Relaxed structures: amorphous Zn52Ga23In19Zr6 oxide

A learned potential made each cell by melting and quenching, and DFT then relaxed it at 0 K.

A cell of the glass, with its volume free (Ga10In8O56Zn23Zr3), relaxed in r2SCAN+rVV10:
100
Lattice="10.8143 0 0 0 10.8143 0 0 0 10.8143" pbc="T T T"
O 3.674 0.672 0.118
O 8.794 6.844 0.199
O 9.271 2.875 0.732
O 3.41 4.872 0.811
O 8.829 10.403 0.823
O 1.057 1.522 0.874
Ga 4.625 6.237 0.882
O 6.406 2.298 0.958
O 0.406 8.23 0.961
Zn 7.708 8.815 0.955
O 0.524 4.942 1.285
Zr 0.098 10.471 1.551
Zn 2.847 0.886 1.805
In 8.146 1.44 1.813
In 10.208 6.564 1.875
O 5.946 5.522 1.997
O 3.862 7.561 1.981
In 0.232 3.039 2.087
Zn 2.055 8.169 2.086
O 1.88 10.072 2.334
Zn 6.111 3.568 2.39
Zn 3.352 4.295 2.638
O 7.172 8.291 2.647
O 10.143 1.177 2.766
O 2.294 2.684 2.91
Ga 7.039 6.508 3.111
O 4.2 0.633 3.253
O 8.768 5.952 3.293
Zn 5.638 10.255 3.34
O 7.399 0.142 3.382
O 7.724 3.011 3.388
O 0.957 7.089 3.4
O 10.339 9.383 3.553
O 4.828 3.334 3.865
Zn 8.405 9.293 3.914
O 10.762 3.941 4.008
In 4.104 7.183 4.012
Zn 8.837 4.277 4.315
O 3.193 5.351 4.329
Zn 10.611 0.31 4.534
Zr 3.342 1.924 4.48
O 5.296 8.867 4.601
Zn 7.465 1.612 4.69
O 6.004 6.275 4.696
In 1.154 5.44 4.765
Ga 0.753 8.391 4.853
O 1.391 1.462 5.226
O 2.71 8.326 5.236
Zn 5.109 4.512 5.426
O 9.311 1.328 5.561
Zn -0.001 2.795 5.636
O 8.229 8.563 5.67
Zn 6.58 7.736 5.928
O 3.763 0.28 6.012
O 0.348 6.939 6.049
Ga 4.116 9.319 5.951
O 0.36 9.777 6.115
O 3.759 3.054 6.331
O 9.04 3.849 6.286
O 6.662 1.596 6.422
Zn 1.69 0.216 6.713
O 1.25 4.276 6.659
Zn 9.52 8.985 6.963
O 6.155 4.822 7.059
Zn 8.111 5.217 7.133
O 5.243 8.495 7.272
In 4.834 1.535 7.361
Zr 8.524 1.62 7.408
Zn 1.445 6.371 7.483
Ga 2.939 3.956 7.781
O 3.272 5.796 7.769
O 8.343 10.517 8.033
Zn 0.006 3.863 8.101
O 10.397 1.93 8.224
O 8.029 6.752 8.22
O 2.519 0.712 8.351
Zn 6.577 9.618 8.372
Zn 4.231 7.271 8.513
Ga 6.112 4.03 8.697
O 10.088 8.386 8.722
O 5.314 0.19 8.879
O 7.53 2.73 8.877
O 4.57 3.048 8.921
O 1.758 3.559 9.215
O 9.56 4.744 9.167
O 3.038 8.738 9.212
Ga 9.697 6.616 9.317
O 0.88 6.413 9.39
Ga 3.623 10.449 9.448
In 1.1 1.547 9.648
Zn 9.158 9.924 9.718
In 1.083 8.506 9.79
Ga 7.098 6.813 9.883
O 7.241 8.735 9.944
O 6.899 4.899 10.146
O 5.232 6.911 10.115
O 0.326 10.42 10.191
Ga 8.397 3.751 10.252
Zn 5.133 1.833 10.506
Zn 1.729 4.981 10.6

A cell of the glass, with its volume free (Ga11In9O57Zn23Zr2), relaxed in r2SCAN+rVV10:
102
Lattice="10.8861 0 0 0 10.8861 0 0 0 10.8861" pbc="T T T"
Zn 7.336 3.351 0.137
O 10.741 4.395 0.142
Zn 3.556 7.555 0.107
Zn 0.898 8.988 0.064
O 6.871 10.496 0.284
Zn 2.531 0.53 0.399
O 9.921 9.041 0.362
O 4.374 0.976 0.691
Zr 6.79 6.451 0.688
Ga 10.515 2.558 0.84
In 1.602 5.515 0.893
O 5.903 8.259 1.252
In 4.391 2.95 1.542
O 8.769 3.205 1.505
O 1.683 10.095 1.52
Zr 5.285 10.112 1.637
Zn 9.515 5.03 1.743
O 8.493 6.622 1.741
O 3.027 6.954 1.912
Zn 9.217 8.339 1.914
O 2.901 4.284 1.999
O 5.884 5.393 2.175
O 0.478 2.165 2.436
Zn 2.455 8.61 2.62
O 6.017 2.577 2.714
O 0.342 5.369 2.692
Zn 4.013 5.692 2.982
Zn 2.105 0.406 3.1
Zn 7.842 2.773 3.212
O 6.307 10.634 3.224
O 3.221 1.964 3.278
O 3.752 9.881 3.304
In 1.685 3.472 3.58
O 9.273 9.251 3.575
Zn 5.102 1.513 3.921
O 8.643 1.209 3.98
Ga 6.592 5.482 3.97
O 1.122 8.072 3.957
Ga 7.92 10.452 3.986
Zn 10.452 1.593 4.091
O 6.86 7.258 4.203
Ga 0.756 6.294 4.254
O 7.974 4.349 4.353
O 0.782 0.114 4.515
Ga 10.865 9.381 4.499
O 4.872 5.02 4.653
O 2.248 5.274 4.657
O 0.024 3.249 5.061
Zn 3.955 9.87 5.247
O 10.345 6.236 5.538
O 4.803 0.739 5.563
Zn 9.393 4.473 5.655
Ga 6.852 8.097 5.765
O 7.597 9.887 5.773
Ga 3.553 4.623 5.868
O 2.756 2.957 6.178
O 5.111 8.572 6.265
O 10.463 9.179 6.384
O 7.983 1.547 6.722
Zn 0.772 2.931 6.803
Ga 9.821 7.387 6.847
In 6.317 0.318 6.915
Zn 3.822 7.44 6.925
O 2.931 10.565 6.892
In 9.363 0.071 6.976
Ga 3.655 1.541 6.974
O 7.996 7.407 7.027
O 3.494 5.596 7.434
O 2.025 7.799 7.364
Zn 1.327 9.582 7.369
O 5.356 2.205 7.636
O 8.902 4.458 7.587
O 0.096 1.237 7.659
In 7.255 3.185 7.779
O 6.165 4.952 7.8
O 0.788 4.192 8.274
Zn 7.562 6.106 8.458
In 1.557 6.179 8.575
O 10.307 6.919 8.58
O 5.435 10.504 8.619
O 8.732 10.168 8.792
O 3.173 1.569 8.858
Zn 3.384 10.373 8.904
Zn 9.912 4.735 9.232
In 4.675 4.921 9.191
O 1.271 10.131 9.341
Zn 2.093 3.148 9.387
Ga 0.312 0.826 9.453
O 7.288 1.979 9.609
Zn 9.307 8.373 9.588
Zn 5.185 1.626 9.65
O 7.546 7.634 9.823
In 5.991 8.936 9.834
O 2.736 4.86 10.008
O 5.081 6.758 10.102
Ga 8.159 0.425 10.165
O 7.817 5.091 10.292
O 1.618 7.228 10.489
O 9.782 1.179 10.623
O 5.312 3.477 10.624
O 3.973 9.418 10.577
O 1.27 1.925 10.677

A cell of the glass, with its volume free (Ga10In8O56Zn23Zr3), relaxed in r2SCAN+rVV10:
100
Lattice="10.8142 0 0 0 10.8142 0 0 0 10.8142" pbc="T T T"
Zn 5.363 3.344 0.273
Zr 1.535 9.284 0.387
O 3.565 2.263 0.522
O 10.35 9.143 0.556
O 10.554 6.002 0.714
O 8.091 7.434 0.706
O 7.13 10.012 0.692
Zn 5.214 10.506 0.669
Zr 8.533 2.88 1.017
Zn 10.7 0.906 1.064
O 2.652 5.009 1.167
In 4.216 6.627 1.196
O 2.19 7.66 1.524
O 5.199 8.415 1.5
O 5.248 4.819 1.572
Ga 1.254 6.07 1.731
Ga 9.014 6.266 1.741
In 8.622 9.319 2.02
Zn 3.084 1.172 2.222
O 10.295 2.511 2.163
O 8.342 4.638 2.174
O 2.206 10.218 2.305
O 7.501 1.817 2.395
O 4.926 0.422 2.466
O 10.014 10.735 2.74
Zn 6.596 4.662 2.951
Zn 5.544 9.3 3.114
O 9.02 7.436 3.218
In 3.584 4.444 3.255
O 3.863 6.554 3.338
Zn 2.893 8.398 3.308
O 2.389 2.664 3.378
Zn 0.526 3.571 3.384
O 1.086 5.407 3.443
O 7.304 9.969 3.616
O 5.371 3.283 3.714
Zn 0.768 10.181 3.706
Zr 6.01 1.375 3.928
In 9.205 1.572 3.872
O 1.248 8.41 4.383
O 6.644 5.783 4.637
O 4.46 8.832 4.657
Ga 8.256 6.722 4.778
O 10.486 2.809 4.942
Zn 0.493 6.641 4.896
O 7.559 2.463 4.955
O 4.197 1.271 5.106
Ga 2.469 1.923 5.127
O 1.334 0.448 5.321
In 4.83 6.846 5.253
O 4.074 4.874 5.413
Ga 7.801 9.812 5.418
O 9.258 0.127 5.524
O 9.635 5.839 5.545
Zn 5.802 3.939 5.611
O 6.387 0.108 5.902
O 7.73 8.072 5.972
Zn 4.504 10.375 6.003
Zn 9.677 4.012 6.102
Zn 1.873 8.918 6.146
O 2.095 3.316 6.297
Ga 10.757 0.239 6.627
O 1.493 6.742 6.612
Zn 7.411 1.657 6.684
Zn 2.627 5.233 6.667
O 0.207 9.352 7.161
O 3.3 9.617 7.209
O 6.214 3.126 7.301
O 4.242 6.751 7.382
Zn 7.959 7.396 7.804
Ga 1.676 2.698 7.946
O 0.262 1.526 7.961
O 9.343 3.816 7.982
Zn 0.531 7.686 8.034
O 8.42 1.067 8.124
O 6.92 5.831 8.188
O 3.136 1.724 8.482
Zn 4.98 2.348 8.508
Zn 7.477 4.041 8.572
Ga 5.177 5.791 8.689
O 9.728 6.87 8.735
In 3.627 8.389 8.776
O 1.566 4.297 8.916
Ga 9.663 2.118 9.051
O 7.62 8.831 9.098
O 4.51 4.214 9.396
In 10.483 5.094 9.46
O 1.721 8.042 9.562
In 7.478 0.088 9.661
O 5.543 0.95 9.801
O 4.88 7.132 9.996
Ga 3.107 0.884 10.104
Zn 9.284 8.188 10.1
O 7.19 3.389 10.396
O 10.092 3.361 10.426
Zn 2.78 3.935 10.41
O 3.58 9.904 10.399
O 1.351 0.5 10.71
O 9.105 1.108 10.668
Zn 6.485 8.171 10.735

A cell of the glass, with its volume free (Ga10In8O56Zn23Zr3), relaxed in r2SCAN+rVV10:
100
Lattice="10.6131 0 0 0 10.6131 0 0 0 10.6131" pbc="T T T"
Zn 2.353 3.799 0
O 6.878 4.365 0.377
In 1.901 9.821 0.389
Zn 4.717 1.945 0.702
O 7.826 8.457 0.707
Zr 6.95 10.388 0.652
O 9.515 5.864 0.802
O 9.485 3.274 0.991
O 4.438 6.284 1.255
O 0.803 0.714 1.358
O 0.498 8.369 1.362
O 8.74 0.529 1.63
Zn 5.12 8.005 1.618
O 6.357 1.602 1.809
O 1.667 3.536 1.77
O 3.167 8.926 1.964
In 5.965 5.064 2.113
Zr 10.52 4.574 2.203
In 8.534 7.281 2.228
O 3.651 1.167 2.262
O 5.772 9.629 2.459
In 8.211 2.332 2.616
In 10.243 10.04 2.615
Zn 1.812 1.599 2.816
O 4.469 3.856 2.769
Zn 1.88 7.709 2.752
O 6.582 6.87 2.991
Ga 2.788 4.3 3.095
Ga 4.071 10.178 3.136
O 7.362 4.076 3.284
O 1.681 5.765 3.255
Zn 5.138 2.157 3.417
O 9.64 5.964 3.525
O 8.79 8.916 3.521
O 10.024 3.277 3.65
Zn 7.028 10.025 3.93
O 0.606 0.51 4.187
O 2.35 2.953 4.345
O 8.087 1.12 4.408
O 0.924 8.15 4.432
O 5.423 0.587 4.666
Zn 8.595 4.67 4.656
O 3.099 9.857 4.674
Zn 6.183 7.141 4.826
Zn 0.562 2.764 5.149
In 0.504 6.287 5.167
Ga 1.265 9.747 5.323
O 5.442 3.082 5.357
Zn 8.877 8.375 5.434
O 6.918 8.752 5.424
Ga 6.757 1.804 5.591
Zn 3.572 3.057 5.818
Zn 9.292 0.723 5.924
O 5.339 5.995 6.03
O 8.046 3.534 6.111
O 9.16 6.564 6.124
Zn 4.148 10.547 6.132
O 0.544 4.498 6.157
O 9.999 9.624 6.384
Zn 6.348 4.413 6.522
O 0.053 1.852 6.829
O 7.391 0.804 7.018
O 3.359 1.553 7.109
O 2.249 6.774 7.097
O 1.898 9.824 7.111
Zn 6.755 9.505 7.199
O 3.31 4.305 7.338
Ga 3.999 6.051 7.266
Zn 9.433 3.423 7.462
O 4.88 9.536 7.577
Ga 8.984 6.664 7.985
Zr 1.582 1.125 8.142
In 1.348 4.842 8.097
Ga 1.674 8.261 8.076
O 6.022 3.429 8.213
O 7.981 8.321 8.162
Zn 4.192 2.712 8.44
Zn 9.461 9.595 8.497
O 9.908 5.077 8.612
O 10.574 7.766 8.71
Zn 7.137 1.712 8.761
O 4.779 6.191 8.945
O 1.411 2.896 9.127
O 7.557 5.873 9.076
O 8.722 2.816 9.204
O 0.339 0.02 9.35
Ga 4.459 9.996 9.282
Ga 5.779 4.719 9.55
O 2.727 8.422 9.601
O 8.235 0.152 9.68
O 3.001 0.489 9.685
Zn 6.92 7.661 9.715
O 5.652 0.846 9.885
O 1.762 5.665 10.088
O 4.228 3.503 10.245
Ga 8.638 4.526 10.158
Zn 3.436 6.708 10.308
O 5.499 8.896 10.385
In 9.817 1.43 10.516
Zn 0.278 6.981 10.508

A cell of the glass, with its volume free (Ga10In8O56Zn23Zr3), relaxed in r2SCAN+rVV10:
100
Lattice="10.8096 0 0 0 10.8096 0 0 0 10.8096" pbc="T T T"
O 6.526 10.178 0.138
O 0.467 1.464 0.217
Zn 4.054 2.163 0.251
Zn 0.533 5.423 0.265
Zn 7.807 5.819 0.257
O 3.668 0.32 0.43
O 5.688 5.955 0.524
Ga 1.863 0.346 0.792
Zr 3.734 6.068 0.962
O 8.01 7.632 0.97
O 7.727 1.452 1.437
Zn 1.013 8.549 1.415
In 9.725 0.676 1.725
O 7.812 4.577 1.792
O 2.582 1.889 1.91
Zn 6.741 2.973 2.03
O 0.333 4.691 1.968
Zn 6.328 7.378 2.015
O 2.595 7.567 2.026
O 0.705 10.426 2.145
Ga 6.634 10.622 2.055
O 5.511 9.155 2.424
Zn 9.467 4.194 2.601
O 2.846 4.875 2.562
O 10.699 7.543 2.569
Zn 8.922 8.047 2.758
O 8.354 10.026 2.802
O 4.795 6.527 2.94
O 5.551 1.128 2.976
O 10.316 2.224 3.118
In 1.548 3.231 3.109
Ga 3.696 1.091 3.183
In 1.271 6.231 3.386
Zr 3.968 8.352 3.5
O 3.072 10.219 3.571
O 5.872 3.719 3.668
Zn 7.121 5.269 3.75
O 7.514 7.134 3.675
Zn 4.25 4.809 3.88
Zn 1.235 10.222 3.99
O 3.065 2.306 4.469
O 8.648 4.084 4.491
Ga 9.425 2.401 4.724
O 0.842 4.553 4.654
Zn 8.668 10.156 4.738
O 2.289 7.496 4.776
In 6.156 2.03 4.93
O 8.072 1.205 5.123
O 10.596 10.191 5.121
O 4.936 8.552 5.264
Zn 6.714 7.705 5.42
O 3.906 5.255 5.709
O 6.618 5.833 5.955
O 5.055 0.75 6.122
O 8.063 8.976 6.08
Zn 3.102 1.692 6.286
Zn 8.073 4.669 6.293
Ga 2.81 6.642 6.335
O 10.184 2.458 6.378
O 2.462 10.632 6.463
In 0.459 4.231 6.67
O 6.438 3.24 6.754
Ga 5.316 4.784 6.797
Zr 4.275 9.666 6.898
In 0.666 9.802 6.914
Zn 8.948 1.358 7.411
O 9.51 5.204 7.448
O 1.735 5.642 7.438
O 3.204 7.994 7.58
O 3.698 2.831 7.726
Ga 7.486 9.415 7.75
O 5.9 8.513 7.796
In 5.476 1.665 8.113
O 7.443 0.447 8.197
O 10.609 0.389 8.261
O 0.4 8.296 8.308
O 4.704 5.374 8.444
Zn 9.801 6.97 8.503
O 4.527 10.657 8.619
O 0.879 3.429 8.698
In 2.768 4.41 8.878
Zn 5.043 7.214 8.875
O 8.504 8.45 8.981
Ga 8.999 4.328 9.078
Ga 0.082 1.921 9.323
O 9.069 2.496 9.275
O 7.343 4.999 9.323
Zn 2.216 7.92 9.389
Zn 10.579 9.721 9.639
Zn 5.677 4.349 9.992
O 5.887 2.34 10.1
O 9.771 5.718 10.095
Zn 7.561 1.177 10.231
O 2.118 6.079 10.306
O 4.054 7.887 10.387
Zn 4.638 9.744 10.362
O 1.459 9.443 10.575
Ga 7.968 9.044 10.655
O 3.765 4.033 10.757
O 9.214 10.401 10.789

A cell of the glass, with its volume free (Ga10In10O57Zn23Zr2), relaxed in r2SCAN+rVV10:
102
Lattice="10.9821 0 0 0 10.9821 0 0 0 10.9821" pbc="T T T"
Zn 0.397 9.199 0.408
O 8.345 0.459 0.486
Zn 5.195 8.532 0.525
O 2.938 5.35 0.627
O 7.149 8.669 0.887
O 1.643 7.867 1.093
Ga 1.256 0.887 1.257
In 4.472 0.953 1.262
O 9.819 7.864 1.313
O 6.343 1.944 1.409
O 5.565 4.806 1.503
Zn 7.522 5.291 1.507
O 8.802 3.583 1.628
O 1.373 2.68 1.723
O 10.954 10.631 1.661
O 2.731 10.852 1.653
Ga 4.127 5.881 2.003
O 4.376 7.701 2.046
In 8.112 1.589 2.584
In 10.703 3.542 2.585
In 8.19 8.408 2.643
In 0.343 7.328 2.675
Zn 5.721 3.343 2.78
O 3.993 2.454 2.992
In 3.38 9.301 2.987
O 5.063 10.619 3.016
O 7.583 6.393 3.076
O 8.159 10.534 3.23
O 10.013 1.751 3.437
Zn 10.129 10.576 3.393
O 10.729 5.474 3.547
O 3.451 5.471 3.663
O 1.871 8.047 3.987
O 10.01 8.502 3.991
O 6.928 2.573 4.05
Zn 2.945 3.682 4.172
Zn 8.905 5.822 4.202
Zn 6.554 10.209 4.254
In 4.227 1.117 4.536
O 1.051 3.348 4.461
Zn 0.454 1.685 4.876
Ga 3.02 6.815 4.908
O 2.946 10.469 4.853
O 7.409 8.54 4.956
O 4.43 7.972 5.111
O 10.949 10.904 5.186
Zn 0.56 4.968 5.411
Zn 1.324 9.503 5.371
Ga 9.122 8.325 5.649
O 5.68 0.161 5.71
Zn 6.121 7.355 5.738
Zn 6.885 1.783 5.768
O 3.618 2.752 5.801
O 9.338 6.487 5.933
O 2.164 5.794 6.121
Zn 4.277 9.702 6.131
Ga 9.945 0.205 6.81
O 8.54 1.355 6.754
O 1.606 8.703 7.045
O 9.768 9.336 7.044
O 10.952 4.561 7.25
O 6.082 2.633 7.355
O 6.432 6.587 7.379
Ga 9.399 5.567 7.574
O 0.381 1.015 7.674
O 8.208 4.225 7.729
Zr 4.013 2.83 7.764
O 4.679 9.305 7.921
Zn 1.79 5.361 7.992
Zn 6.393 4.807 8.072
Ga 7.778 2.368 8.244
O 3.56 0.952 8.298
Zr 0.207 8.47 8.478
In 0.089 2.892 8.61
O 2.172 3.517 8.606
Zn 3.041 8.574 8.589
O 9.842 6.941 8.702
Zn 5.784 7.824 8.673
O 4.646 4.506 8.804
Zn 1.852 0.358 8.937
Zn 5.1 10.965 8.908
O 1.674 6.908 9.122
O 6.881 0.744 9.263
O 7.314 8.809 9.31
O 9.256 2.167 9.462
O 1.641 9.531 9.623
O 10.037 9.498 9.918
O 7.008 3.441 9.997
O 4.209 7.623 10.071
O 0.105 4.162 10.339
Zn 9.992 0.481 10.353
O 0.885 1.252 10.42
In 8.694 7.66 10.426
Zn 5.176 3.985 10.636
Zn 9.149 4.115 10.61
Ga 7.172 10.16 10.583
Ga 7.256 1.843 10.777
O 8.111 5.747 10.754
Ga 2.579 6.954 10.753
O 3.896 2.492 10.883
In 2.061 3.515 10.864
O 5.273 10.431 10.888
